Relaxed crystal structures

CuSO3F (Pbca), relaxed in HSE06+D3:
{"group": "Pbca", "cell": {"a": 9.072, "b": 9.659, "c": 7.947}, "sites": [["Cu", "8c", 0.0369, 0.0178, 0.1747], ["S", "8c", 0.2579, 0.155, 0.4656], ["O", "8c", 0.1358, 0.6295, 0.3335], ["O", "8c", 0.1082, 0.13, 0.4197], ["F", "8c", 0.2666, 0.1857, 0.9901], ["O", "8c", 0.2003, 0.6018, 0.6297]]}

CuBF4 (Pbca), relaxed in r2SCAN+rVV10:
{"group": "Pbca", "cell": {"a": 9.674, "b": 5.095, "c": 10.905}, "sites": [["Cu", "8c", 0.2822, 0.1562, 0.1807], ["B", "8c", 0.0836, 0.289, 0.3958], ["F", "8c", -0.0528, 0.2016, 0.4219], ["F", "8c", 0.079, 0.5371, 0.3457], ["F", "8c", 0.3601, 0.61, 0.3072], ["F", "8c", 0.1625, 0.2791, 0.5009]]}

CuAlCl4 (Pbca), relaxed in HSE06+D3:
{"group": "Pbca", "cell": {"a": 14.332, "b": 13.163, "c": 6.027}, "sites": [["Cu", "8c", 0.377, 0.4291, 0.3596], ["Al", "8c", 0.1258, 0.4114, 0.3558], ["Cl", "8c", 0.0063, 0.3299, 0.2363], ["Cl", "8c", 0.248, 0.3355, 0.2343], ["Cl", "8c", 0.1229, 0.5667, 0.2481], ["Cl", "8c", 0.1264, 0.4088, 0.7121]]}

K4Na2(O2)3 (Pbca), relaxed in HSE06+D3:
{"group": "Pbca", "cell": {"a": 19.226, "b": 6.613, "c": 6.045}, "sites": [["Na", "8c", 0.0819, 0.1591, 0.2042], ["K", "8c", 0.4189, 0.1399, 0.2163], ["K", "8c", 0.7541, 0.1536, 0.3126], ["O", "8c", -0.0019, 0.0924, 0.9307], ["O", "8c", 0.3403, 0.0659, 0.8618], ["O", "8c", 0.6611, 0.1173, 0.9974]]}

K4Na2(O2)3 (Pbca), relaxed in HSE06+D3:
{"group": "Pbca", "cell": {"a": 6.378, "b": 6.43, "c": 18.792}, "sites": [["Na", "8c", 0.2585, 0.243, 0.095], ["K", "8c", 0.2391, 0.2379, 0.4311], ["K", "8c", 0.2485, 0.0825, 0.7559], ["O", "8c", -0.0756, -0.0018, 0.9703], ["O", "8c", -0.01, 0.1657, 0.3169], ["O", "8c", 0.0159, 0.0226, 0.6381]]}

K2Na4(O2)3 (Pbca), relaxed in r2SCAN+rVV10:
{"group": "Pbca", "cell": {"a": 6.133, "b": 6.302, "c": 17.968}, "sites": [["Na", "8c", 0.2573, 0.2446, 0.1048], ["K", "8c", 0.2427, 0.2427, 0.4257], ["Na", "8c", 0.2494, 0.0721, 0.7557], ["O", "8c", -0.0818, -0.0021, 0.969], ["O", "8c", -0.0059, 0.1772, 0.2973], ["O", "8c", 0.0143, 0.013, 0.6511]]}

K2(NO2)Br (Pbca), relaxed in r2SCAN+rVV10:
{"group": "Pbca", "cell": {"a": 13.161, "b": 13.007, "c": 6.535}, "sites": [["K", "8c", 0.2625, 0.1338, 0.264], ["K", "8c", 0.0294, 0.1189, 0.7854], ["Br", "8c", 0.2815, 0.1156, 0.7657], ["N", "8c", 0.0467, 0.1314, 0.2215], ["O", "8c", 0.0593, 0.176, 0.3897], ["O", "8c", -0.0382, 0.0899, 0.194]]}

Rb2(NO2)Br (Pbca), relaxed in HSE06+D3:
{"group": "Pbca", "cell": {"a": 13.757, "b": 13.633, "c": 6.815}, "sites": [["Rb", "8c", 0.2642, 0.1344, 0.2583], ["Rb", "8c", 0.0282, 0.1179, 0.7798], ["Br", "8c", 0.2804, 0.1148, 0.7606], ["N", "8c", 0.0463, 0.1315, 0.2227], ["O", "8c", 0.059, 0.1751, 0.3804], ["O", "8c", -0.0342, 0.0921, 0.1993]]}

Rb2(NO2)Br (Amm2), relaxed in HSE06+D3:
{"group": "Amm2", "cell": {"a": 7.532, "b": 6.28, "c": 5.825}, "sites": [["Rb", "4c", 0.2443, 0, 0], ["N", "2a", 0, 0, 0.4965], ["Br", "2b", 0.5, 0, 0.5001], ["O", "4d", 0, 0.1662, 0.3805]]}

Rb2(NO2)Br (Pmc21), relaxed in HSE06+D3:
{"group": "Pmc2_1", "cell": {"a": 7.526, "b": 4.28, "c": 8.571}, "sites": [["Rb", "4c", 0.2444, 0.5393, 0], ["Br", "2b", 0.5, -0.0041, 0.2503], ["N", "2a", 0, 0.0077, 0.2533], ["O", "2a", 0, 0.2932, 0.2263], ["O", "2a", 0, -0.0601, 0.3944]]}
